Relaxed structures from a DFT study of these cases:
- an O vacancy with added N near the interface of amorphous Al2O3 on amorphous In3GaZn2O8
- an O vacancy near the interface of amorphous Al2O3 on amorphous In3GaZn2O8

They can include metastable forms and reference structures, such as a clean host or a free molecule. Learned potentials proposed many of the starting structures, and made any amorphous part.

A periodic cell (Al52Ga10In30NO157Zn20, charge -1), relaxed in HSE06:
270
Lattice="11 0 0 0 11 0 0 0 26.1985" pbc="T T T"
O 7.516 9.432 0.249
O 0.374 10.118 0.184
In 8.325 3.497 0.284
In 2.575 3.764 0.61
O 5.576 7.133 0.617
Zn 3.558 0.37 0.746
Zn 6.862 0.178 0.806
Ga 5.757 5.246 1.045
O 9.275 5.161 1.007
O 5.964 3.167 1.133
In 3.497 7.458 1.073
O 1.341 7.741 1.142
In 9.367 9.113 1.111
O 3.879 5.213 1.408
In 0.122 6.036 1.405
Zn 0.058 2.462 1.55
O 9.186 2.273 1.691
O 3.284 9.7 1.724
O 3.309 2.055 1.904
Zn 1.342 9.729 1.928
O 1.057 3.998 2.258
O 9.45 7.49 2.425
O 5.857 0.119 2.466
O 0.87 0.832 2.551
O 8.861 10.518 2.589
Zn 8.478 5.704 2.691
In 5.356 2.13 2.789
O 6.538 5.643 2.766
O 3.941 7.289 3.127
Zn 4.15 5.189 3.402
Ga 10.351 0.119 3.48
Ga 2.359 1.555 3.45
Zn 8.883 2.723 3.517
In 4.298 9.477 3.545
O 0.597 6.524 3.603
O 0.26 9.464 3.617
O 7.167 1.973 3.952
O 9.455 4.503 4.023
Ga 10.212 7.736 4.119
O 4.741 3.523 4.2
O 6.159 8.944 4.202
In 7.285 10.709 4.18
O 3.561 0.387 4.279
In 0.67 4.457 4.296
Zn 2.352 7.125 4.282
O 10.013 1.478 4.611
In 6.463 6.917 4.585
O 2.696 5.29 4.824
O 1.792 2.6 4.854
O 8.56 7.154 5.03
O 2.987 8.729 5.209
Zn 1.213 9.489 5.356
In 6.353 2.911 5.624
O 8.829 10.17 5.629
O 6.879 5.015 5.692
O 10.866 8.113 5.881
Zn 4.371 0.533 6.041
O 6.403 0.519 6.025
In 8.989 5.003 6.056
In 3.172 3.873 6.17
O 0.137 4.879 6.276
O 5.211 6.984 6.286
In 9.139 1.048 6.5
Zn 1.204 1.584 6.469
O 4.575 2.409 6.623
O 8.136 2.971 6.785
O 1.212 10.666 6.837
In 8.908 8.421 6.875
Zn 0.415 6.598 7.054
In 3.937 8.318 7.118
Zn 5.882 5.5 7.32
O 10.631 2.038 7.41
O 9.382 6.424 7.64
O 4.344 10.35 7.618
O 2.168 2.818 7.698
O 1.841 7.79 7.83
O 7.205 8.782 8.017
In 6.473 10.805 8.047
O 4.205 4.727 8.088
Ga 0.965 9.483 8.189
O 8.4 0.6 8.466
In 4.027 2.568 8.706
O 10.228 9.122 8.736
In 7.802 2.812 8.891
O 6.863 4.846 8.93
O 5.971 1.762 8.989
In 0.371 2.987 9.016
O 4.385 8.107 9.236
Zn 8.668 5.635 9.259
O 9.504 3.886 9.725
Zn 2.358 7.579 9.783
O 1.857 9.687 9.802
In 6.583 8.22 9.932
In 3.991 10.17 9.9
O 3.263 1.129 10.025
In 4.872 5.229 10.049
O 6.103 10.245 10.184
In 9.226 0.179 10.323
O 10.882 1.347 10.314
O 1.775 3.714 10.314
Ga 10.181 8.113 10.32
O 8.54 7.247 10.402
O 0.574 6.969 10.554
Zn 1.497 0.424 10.671
O 4.585 3.31 10.742
O 7.995 1.813 10.933
Zn 5.984 1.772 11.026
O 3.24 6.331 11.019
O 6.027 6.553 11.123
Ga 2.94 2.748 11.528
O 9.904 9.555 11.537
In 1.421 5.322 11.62
In 9.328 3.11 11.9
O 3.704 9.568 12.024
Zn 7.884 6.446 12.139
O 2.048 1.314 12.316
In 4.497 7.518 12.297
O 10.84 4.37 12.571
O 7.978 4.588 12.56
O 6.21 8.627 12.666
O 5.33 1.347 12.772
O 2.687 4.097 12.777
Zn 5.481 10.434 12.909
O 10.003 1.494 13.244
Ga 9.93 8.956 13.343
O 8.66 7.635 13.473
Ga 0.814 1.385 13.636
O 0.595 8.2 13.743
In 2.42 9.367 13.651
O 3.374 7.49 13.985
Zn 3.765 4.6 14.169
Ga 5.796 2.336 14.272
Al 0.054 4.242 14.308
Al 7.592 4.307 14.266
O 7.669 2.499 14.444
N 5.633 4.22 14.393
O 1.255 10.846 14.528
In 7.061 8.444 14.601
O 6.329 10.394 14.691
O 0.857 2.774 14.802
O 1.175 5.463 14.808
O 9.439 9.979 14.822
O 9.464 4.528 15.022
In 9.071 1.145 15.193
Al 0.757 7.118 15.159
O 7.383 5.786 15.359
O 3.087 9.403 15.681
O 3.842 5.76 15.849
O 5.2 1.595 15.929
Al 5.631 5.508 15.889
O 10.156 7.292 15.919
O 5.572 7.518 15.872
Al 3.641 7.624 15.899
Al 9.004 5.947 16.034
Al 1.784 10.471 16.247
Al 6.099 0.067 16.269
Al 9.676 9.002 16.327
O 2.862 3.489 16.359
Al 2.192 5.218 16.524
O 1.907 7.135 16.453
Al 1.168 2.612 16.593
O 7.99 8.513 16.609
O 10.28 2.028 16.737
O 7.771 0.452 16.769
O 1.976 1.075 16.874
Al 4.436 2.898 16.948
O 0.245 9.701 16.939
O 0.482 4.256 17.133
O 5.643 4.213 17.224
O 5.473 9.811 17.346
Al 9.699 3.548 17.483
Al 6.444 8.126 17.469
O 8.884 5.155 17.593
O 7.939 2.938 17.875
O 3.936 7.76 17.878
Al 7.171 4.581 18.113
O 6.687 6.402 18.064
O 2.564 10.22 18.221
Al 7.858 1.263 18.332
O 2.433 5.309 18.335
Al 4.091 9.416 18.339
O 4.141 2.005 18.434
Al 2.493 1.097 18.688
Al 0.802 9.588 18.666
O 1.359 2.533 18.77
Al 2.671 6.955 18.817
Al 1.051 4.373 19.024
O 6.422 0.613 19.174
O 1.298 7.986 19.191
O 6.765 8.575 19.239
O 10.123 3.463 19.275
O 10.117 9.075 19.278
O 9.272 0.873 19.357
Al 10.836 1.834 19.541
O 10.987 5.727 19.527
O 0.74 0.178 19.562
Al 7.199 6.873 19.72
Al 5.013 1.554 19.931
O 7.464 4.729 19.919
Al 10.637 7.429 19.936
Al 9.368 5.037 20.01
O 8.894 6.825 20.112
O 4.496 9.403 20.141
Al 6.348 10.017 20.273
Al 9.446 10.348 20.252
O 3.306 0.883 20.395
O 3.427 6.777 20.443
O 1.858 4.277 20.826
O 5.837 2.863 20.93
O 5.923 6.431 20.908
O 7.939 10.21 21.074
Al 4.78 7.787 21.229
O 0.425 1.893 21.273
Al 6.107 4.674 21.282
Al 0.92 0.181 21.446
O 5.526 0.393 21.403
Al 2.932 5.499 21.537
Al 3.758 10.496 21.476
O 0.113 7.45 21.649
O 2.052 9.83 21.57
O 9.738 4.675 21.731
O 10.376 10.408 21.736
Al 1.388 3.097 22.038
O 6.112 8.807 21.958
Al 6.396 1.742 22.233
O 4.336 4.596 22.184
Al 1.679 8.142 22.372
Al 0.119 5.764 22.531
O 3.602 8.236 22.556
Al 7.535 9.504 22.63
O 8.091 2.155 22.691
O 1.903 6.301 22.717
O 7.131 4.775 22.825
Al 8.697 3.886 22.906
O 2.766 2.4 22.965
O 0.686 4.06 23.277
O 3.933 10.89 23.305
O 0.974 0.413 23.444
Al 10.441 9.971 23.422
Al 4.114 3.42 23.491
O 8.967 8.861 23.452
O 7.015 10.962 23.634
O 5.549 2.373 23.673
Al 2.612 0.872 23.863
O 0.732 8.793 23.864
O 10.128 5.977 23.971
O 5 6.396 24.131
Al 8.319 1.192 24.209
Al 6.546 5.714 24.229
Al 4.106 7.849 24.181
Al 5.357 10.736 24.344
O 9.289 3.517 24.546
Al 9.287 7.384 24.45
O 9.773 0.267 24.551
O 7.569 7.069 24.811
O 5.342 9.04 24.806
Al 0.002 4.036 24.879
Al 0.472 0.675 25.32
O 4 3.394 25.276
O 2.797 8.032 25.337
O 2.303 0.744 25.548
O 7.428 1.75 25.633
Al 5.662 2.569 25.585
O 6.597 4.58 25.587
Al 0.996 8.442 25.628
O 5.159 0.726 25.813
O 0.338 2.411 25.783
Al 6.528 8.154 25.787
O 10.218 7.862 25.859
O 1.052 4.979 25.968

A periodic cell (Al52Ga10In30NO157Zn20, charge +3, net moment 2 μB), relaxed in HSE06:
270
Lattice="11 0 0 0 11 0 0 0 26.1985" pbc="T T T"
O 0.323 10.028 0.227
O 7.534 9.429 0.281
In 8.248 3.493 0.382
O 5.431 7.108 0.397
In 2.564 3.709 0.623
Zn 6.91 0.212 0.729
Zn 3.614 0.299 0.732
O 9.185 5.164 1.006
Ga 5.708 5.266 0.983
O 6.042 3.223 1.114
In 3.438 7.422 1.12
In 9.401 9.087 1.066
O 1.307 7.686 1.165
O 3.847 5.183 1.407
In 0.06 5.999 1.392
Zn 0.077 2.379 1.615
O 9.207 2.239 1.701
O 3.268 9.648 1.747
O 3.32 2.005 1.892
Zn 1.33 9.694 1.957
O 1.054 3.939 2.288
O 5.878 0.125 2.389
O 9.449 7.476 2.394
O 0.882 0.769 2.606
O 8.885 10.499 2.563
In 5.38 2.123 2.725
O 6.488 5.709 2.692
Zn 8.429 5.728 2.702
O 3.933 7.233 3.17
Zn 4.087 5.122 3.395
Ga 10.338 0.068 3.519
Ga 2.383 1.527 3.456
Zn 8.896 2.693 3.519
O 0.555 6.48 3.627
O 0.245 9.412 3.642
In 4.22 9.433 3.581
O 7.174 1.945 3.944
O 9.424 4.486 4.01
In 7.253 10.655 4.032
Ga 10.187 7.722 4.09
O 4.714 3.462 4.162
O 6.084 8.945 4.234
O 3.578 0.357 4.295
In 0.63 4.425 4.304
Zn 2.305 7.075 4.282
In 6.357 6.893 4.53
O 10.037 1.449 4.665
O 2.653 5.242 4.848
O 1.775 2.553 4.876
O 8.489 7.1 4.966
O 2.896 8.694 5.224
Zn 1.131 9.456 5.406
O 8.792 10.086 5.482
In 6.307 2.914 5.577
O 6.809 4.987 5.665
O 10.785 8.066 5.894
Zn 4.42 0.521 6.017
In 8.92 5.02 6.008
O 6.499 0.555 6.054
In 3.107 3.826 6.194
In 8.87 0.978 6.349
O 0.074 4.781 6.328
O 5.168 6.935 6.271
Zn 1.113 1.545 6.42
O 4.54 2.385 6.631
O 8.143 2.984 6.744
In 8.806 8.372 6.76
O 1.015 10.672 6.869
Zn 0.338 6.548 7.049
In 3.869 8.25 7.073
Zn 5.825 5.451 7.307
O 10.475 2.038 7.422
O 9.301 6.425 7.617
O 4.351 10.295 7.564
O 2.066 2.742 7.722
O 1.735 7.783 7.843
O 7.185 8.798 7.982
O 4.141 4.667 8.099
In 6.44 10.792 8.063
Ga 0.856 9.466 8.22
O 8.389 0.589 8.377
In 4.011 2.526 8.707
In 7.8 2.787 8.833
O 6.809 4.833 8.934
O 10.128 9.197 8.86
O 5.978 1.722 8.992
In 0.418 3.092 9.066
Zn 8.63 5.61 9.238
O 4.372 8.01 9.155
O 9.495 3.861 9.669
In 3.91 10.078 9.747
Zn 2.24 7.551 9.78
In 6.542 8.087 9.804
O 1.805 9.67 9.796
O 3.319 1.053 9.986
In 4.777 5.243 10.043
O 10.929 1.312 10.137
In 9.316 0.065 10.151
O 6.012 10.097 10.249
O 1.842 3.79 10.361
O 8.472 7.182 10.436
Ga 10.1 8.079 10.379
O 0.486 6.932 10.584
Zn 1.558 0.474 10.651
O 4.615 3.292 10.749
O 8.04 1.71 10.871
Zn 6.028 1.864 11.008
O 3.185 6.38 11.016
O 5.98 6.545 11.17
Ga 2.979 2.85 11.591
O 9.814 9.53 11.569
In 1.383 5.374 11.728
In 9.294 3.007 11.843
O 3.63 9.502 11.957
Zn 7.823 6.428 12.213
O 2.058 1.414 12.291
In 4.473 7.531 12.284
Zn 5.509 10.349 12.284
O 10.838 4.148 12.458
O 7.942 4.515 12.637
O 5.474 1.187 12.72
O 2.933 4.247 12.777
O 6.132 8.666 12.849
O 10.041 1.542 13.371
Ga 9.893 8.943 13.356
O 8.592 7.621 13.573
Ga 0.882 1.472 13.678
N 5.343 4.087 13.683
O 0.618 8.348 13.72
In 2.445 9.43 13.657
O 3.407 7.381 14.018
O 1.087 5.682 14.095
Al 0.062 4.272 14.194
Zn 3.181 5.318 14.253
Ga 6.108 1.407 14.406
Al 7.902 4.215 14.362
O 7.624 2.482 14.57
O 1.36 10.951 14.572
In 7.071 8.73 14.668
O 1.022 2.935 14.764
O 9.404 9.948 14.851
O 9.536 4.647 15.021
Al 0.772 7.128 15.015
O 6.496 10.699 15.03
In 9.209 1.118 15.3
O 7.234 5.569 15.344
O 3.062 9.348 15.675
O 10.238 7.32 15.852
O 4.027 5.769 15.955
Al 8.883 6.176 16.002
Al 3.655 7.646 15.969
O 5.62 7.665 15.951
O 5.287 1.628 16.068
O 1.94 6.899 16.276
Al 1.857 10.523 16.304
O 2.953 3.57 16.44
Al 5.749 5.828 16.404
Al 9.765 9.003 16.356
Al 1.285 2.691 16.574
O 8.097 8.287 16.604
O 10.444 2.162 16.681
Al 6.258 0.254 16.84
O 8.099 0.349 16.922
O 2.05 1.143 16.902
Al 2.359 5.218 16.857
Al 4.488 2.907 17.027
O 0.311 9.718 16.951
O 0.649 4.39 17.082
O 5.741 4.173 17.202
Al 9.872 3.716 17.396
O 8.918 5.27 17.513
Al 6.519 8.21 17.525
O 5.529 9.778 17.468
O 8.158 2.985 17.689
O 3.863 7.737 17.924
O 6.611 6.366 17.958
Al 7.302 4.489 18.057
O 2.599 10.236 18.184
Al 8.06 1.392 18.346
Al 4.099 9.396 18.411
O 4.087 2.106 18.519
O 2.556 5.349 18.589
O 6.387 0.961 18.666
Al 0.865 9.608 18.699
Al 2.515 1.138 18.755
O 1.404 2.602 18.823
Al 2.791 6.989 19.134
O 10.193 3.53 19.203
Al 1.114 4.393 19.181
O 1.377 8.012 19.27
O 6.801 8.456 19.269
O 10.17 9.094 19.267
O 0.786 0.231 19.543
O 9.309 0.944 19.482
O 0.042 5.772 19.504
Al 10.879 1.888 19.562
Al 7.21 6.751 19.714
O 7.524 4.72 19.83
Al 5.089 1.532 19.893
Al 9.437 5.053 19.992
Al 10.66 7.448 19.955
O 8.915 6.811 20.07
O 4.504 9.387 20.143
Al 9.441 10.337 20.252
O 3.371 0.814 20.417
Al 6.285 9.699 20.469
O 3.499 6.741 20.738
O 5.911 2.827 20.941
O 5.986 6.313 20.927
O 1.806 4.291 20.962
O 7.948 10.042 21.023
O 5.787 0.368 21.166
O 0.401 1.901 21.293
Al 6.183 4.571 21.297
Al 3.661 10.331 21.445
Al 0.879 0.189 21.452
O 1.943 9.79 21.514
O 9.838 4.626 21.66
Al 2.907 5.433 21.736
O 0.103 7.421 21.68
O 10.332 10.423 21.749
Al 4.902 7.441 21.808
Al 1.323 3.07 22.129
O 6.154 8.74 22.057
Al 6.552 1.657 22.221
O 4.34 4.523 22.286
Al 1.645 8.143 22.415
Al 0.081 5.748 22.557
O 3.535 8.425 22.63
O 8.178 2.295 22.687
Al 7.59 9.552 22.676
O 7.177 4.814 22.824
O 1.856 6.304 22.855
O 2.702 2.353 23.013
Al 8.825 4.097 23.01
O 4.011 10.942 23.179
O 0.971 0.374 23.418
O 0.622 4.04 23.369
Al 10.437 9.991 23.439
O 7.059 0.07 23.528
Al 4.12 3.269 23.487
O 8.977 8.879 23.515
O 5.561 2.25 23.646
O 5.076 6.711 23.593
Al 2.623 0.772 23.822
O 9.76 5.846 23.79
O 0.716 8.796 23.894
Al 6.482 5.794 24.134
Al 8.537 1.484 24.241
Al 4.086 8.047 24.247
Al 5.414 10.894 24.278
Al 9.204 7.346 24.435
O 9.819 0.304 24.589
O 9.342 3.32 24.63
O 7.483 7.113 24.812
O 5.344 9.188 24.834
Al 0.069 3.789 24.988
O 3.989 3.338 25.271
Al 0.528 0.553 25.353
O 2.778 7.997 25.376
O 2.35 0.483 25.499
O 6.433 4.627 25.469
O 7.441 1.787 25.623
Al 5.681 2.594 25.551
Al 0.974 8.373 25.638
O 5.181 0.772 25.818
O 10.225 7.719 25.819
Al 6.5 8.231 25.789
O 0.514 2.276 25.867
O 0.988 4.901 26

A periodic cell (Al52Ga10In30NO157Zn20, charge +2, net moment 3 μB), relaxed in HSE06:
270
Lattice="11 0 0 0 11 0 0 0 26.1985" pbc="T T T"
O 0.334 10.045 0.21
O 7.541 9.455 0.253
In 8.247 3.507 0.405
In 2.583 3.74 0.644
O 5.536 7.157 0.598
Zn 6.932 0.216 0.799
Zn 3.614 0.324 0.767
O 9.247 5.154 1.023
Ga 5.743 5.279 1.037
O 6.006 3.188 1.146
In 3.475 7.446 1.095
In 9.39 9.088 1.073
O 1.326 7.697 1.152
O 3.873 5.205 1.413
In 0.103 6.002 1.412
Zn 0.068 2.424 1.608
O 9.201 2.243 1.712
O 3.278 9.658 1.741
O 3.314 2.03 1.909
Zn 1.341 9.696 1.941
O 1.058 3.974 2.283
O 5.859 0.121 2.435
O 9.454 7.484 2.401
O 0.871 0.786 2.554
O 8.858 10.498 2.573
Zn 8.464 5.727 2.706
In 5.357 2.125 2.774
O 6.526 5.648 2.755
O 3.951 7.247 3.152
Ga 2.351 1.525 3.446
Zn 4.119 5.156 3.401
Ga 10.335 0.096 3.473
Zn 8.89 2.712 3.532
O 0.567 6.499 3.624
O 0.241 9.435 3.617
In 4.281 9.445 3.555
O 7.171 1.967 3.938
O 9.443 4.498 4.02
Ga 10.199 7.735 4.097
In 7.264 10.695 4.123
O 4.709 3.491 4.208
O 6.137 8.934 4.217
O 3.529 0.343 4.275
In 0.641 4.435 4.317
Zn 2.327 7.09 4.255
O 10.05 1.47 4.615
In 6.4 6.895 4.55
O 2.66 5.264 4.831
O 1.772 2.562 4.859
O 8.521 7.127 4.989
O 2.955 8.683 5.2
Zn 1.191 9.464 5.339
In 6.342 2.877 5.609
O 8.798 10.164 5.584
O 6.843 4.98 5.684
O 10.815 8.11 5.89
Zn 4.337 0.518 6.01
O 6.365 0.515 5.981
In 8.944 5.019 6.029
In 3.166 3.811 6.113
O 0.078 4.827 6.318
O 5.212 6.963 6.293
In 9.126 1.037 6.455
Zn 1.175 1.538 6.457
O 4.563 2.378 6.634
O 8.156 2.956 6.758
In 8.831 8.405 6.78
O 1.28 10.621 6.822
Zn 0.362 6.576 7.035
In 3.875 8.259 7.071
Zn 5.846 5.453 7.303
O 10.648 1.769 7.564
O 9.323 6.46 7.628
O 4.328 10.307 7.589
O 2.132 2.816 7.675
O 1.761 7.782 7.846
O 7.181 8.815 7.99
In 6.424 10.809 7.984
O 4.18 4.699 8.102
Ga 0.902 9.485 8.173
O 8.327 0.584 8.395
In 3.994 2.565 8.693
In 7.783 2.78 8.837
O 10.163 9.233 8.828
O 6.832 4.83 8.942
O 5.94 1.722 8.972
In 0.387 3.003 8.973
Zn 8.649 5.61 9.226
O 4.343 8.044 9.18
O 9.498 3.86 9.642
In 3.882 10.141 9.738
Zn 2.288 7.558 9.765
In 6.529 8.128 9.804
O 1.781 9.721 9.794
O 3.245 1.12 10.015
In 4.835 5.23 10.032
In 9.313 0.079 10.118
O 1.807 3.696 10.312
Ga 10.127 8.09 10.336
O 5.968 10.122 10.268
O 8.491 7.206 10.41
O 10.817 1.427 10.457
O 0.52 6.949 10.566
Zn 1.475 0.481 10.682
O 4.621 3.298 10.756
O 8.003 1.71 10.876
Zn 6.027 1.866 10.983
O 3.201 6.337 11.003
O 5.998 6.561 11.154
Ga 2.972 2.768 11.539
In 1.39 5.306 11.605
O 9.845 9.525 11.551
In 9.415 2.938 11.734
O 3.595 9.481 11.956
Zn 7.858 6.389 12.149
In 4.461 7.524 12.25
O 2.072 1.353 12.337
Zn 5.476 10.345 12.271
O 10.848 4.186 12.448
O 7.963 4.48 12.552
O 5.395 1.196 12.686
O 2.861 4.179 12.747
O 6.106 8.66 12.835
Ga 9.893 8.929 13.326
O 10.025 1.557 13.412
O 8.599 7.6 13.53
N 5.314 4.128 13.589
In 2.413 9.389 13.643
Ga 0.866 1.427 13.684
O 0.592 8.295 13.763
O 3.402 7.358 14.002
Al 0.081 4.223 14.176
Zn 3.17 5.307 14.179
O 1.112 5.613 14.243
Ga 6.076 1.431 14.333
Al 7.888 4.188 14.261
O 7.579 2.48 14.568
In 7.079 8.665 14.621
O 1.319 10.897 14.573
O 0.998 2.877 14.786
O 9.401 9.939 14.829
O 9.522 4.588 14.947
O 6.484 10.678 14.89
Al 0.739 7.09 15.069
In 9.163 1.104 15.293
O 7.237 5.537 15.299
O 3.053 9.327 15.662
O 4.011 5.736 15.919
Al 8.919 6.002 15.948
O 10.17 7.263 15.882
Al 3.646 7.621 15.939
O 5.614 7.641 15.926
O 5.279 1.586 16.039
O 1.928 6.908 16.325
Al 9.735 8.978 16.33
Al 1.834 10.489 16.285
O 2.938 3.519 16.444
Al 5.748 5.812 16.375
Al 6.214 0.136 16.62
Al 1.25 2.655 16.586
O 8.038 8.447 16.596
O 10.385 2.11 16.706
Al 2.327 5.172 16.795
O 7.957 0.396 16.915
O 2.027 1.108 16.897
O 0.28 9.696 16.938
Al 4.485 2.88 17.003
O 0.603 4.34 17.085
O 5.727 4.161 17.192
O 5.474 9.776 17.414
Al 9.814 3.61 17.477
O 8.87 5.154 17.481
Al 6.509 8.216 17.503
O 8.061 2.902 17.881
O 6.617 6.377 17.937
O 3.862 7.727 17.896
Al 7.256 4.459 18.106
O 2.589 10.22 18.187
Al 7.967 1.274 18.446
Al 4.078 9.376 18.401
O 4.177 2.021 18.488
O 2.525 5.308 18.527
Al 2.519 1.114 18.736
Al 0.825 9.618 18.685
O 1.413 2.581 18.806
Al 2.692 6.968 18.998
O 6.435 0.611 19.064
Al 1.089 4.381 19.162
O 1.317 8.011 19.194
O 6.796 8.511 19.246
O 10.202 3.509 19.25
O 10.142 9.106 19.279
O 9.349 0.915 19.456
O 0.011 5.769 19.474
O 0.808 0.215 19.561
Al 10.902 1.863 19.589
Al 7.194 6.788 19.712
O 7.49 4.774 19.86
Al 10.647 7.453 19.939
Al 5.059 1.545 19.98
Al 9.416 5.063 20.012
O 8.903 6.829 20.054
O 4.513 9.354 20.161
Al 6.356 9.953 20.312
Al 9.478 10.353 20.292
O 3.341 0.861 20.413
O 3.413 6.793 20.59
O 1.813 4.32 20.939
O 5.905 6.387 20.88
O 5.915 2.837 20.965
O 7.954 10.209 21.054
O 5.585 0.373 21.349
O 0.457 1.901 21.302
Al 6.106 4.637 21.345
Al 4.812 7.757 21.339
Al 0.952 0.188 21.494
Al 3.773 10.468 21.499
O 0.131 7.433 21.648
O 2.058 9.817 21.555
O 9.822 4.646 21.669
Al 2.925 5.503 21.678
O 10.404 10.407 21.756
O 6.16 8.796 21.954
Al 1.361 3.101 22.129
O 4.342 4.566 22.22
Al 6.507 1.679 22.312
Al 1.679 8.159 22.409
Al 0.094 5.764 22.558
O 3.608 8.302 22.599
O 8.16 2.3 22.704
Al 7.54 9.584 22.657
O 7.16 4.855 22.839
O 1.87 6.316 22.831
O 2.747 2.414 23.031
Al 8.799 4.106 23.006
O 3.98 10.931 23.284
O 1.01 0.411 23.441
O 0.624 4.058 23.358
O 7.005 0.085 23.548
Al 4.133 3.389 23.527
O 8.951 8.901 23.477
Al 10.425 9.99 23.45
O 5.572 2.374 23.689
O 9.787 5.882 23.791
Al 2.641 0.853 23.888
O 0.718 8.803 23.874
O 4.981 6.45 24.049
Al 6.519 5.765 24.238
Al 4.111 7.909 24.224
Al 8.551 1.522 24.272
Al 5.4 10.805 24.344
Al 9.212 7.378 24.426
O 9.821 0.319 24.572
O 9.332 3.348 24.618
O 7.518 7.116 24.841
O 5.355 9.102 24.815
Al 0.062 3.826 24.983
O 4.005 3.377 25.307
Al 0.524 0.582 25.363
O 2.787 8.034 25.357
O 2.34 0.586 25.558
Al 5.68 2.572 25.592
O 6.575 4.615 25.583
Al 0.988 8.392 25.63
O 7.45 1.781 25.651
O 5.183 0.752 25.832
O 10.23 7.763 25.805
Al 6.513 8.208 25.819
O 0.455 2.305 25.857
O 1.014 4.918 25.987
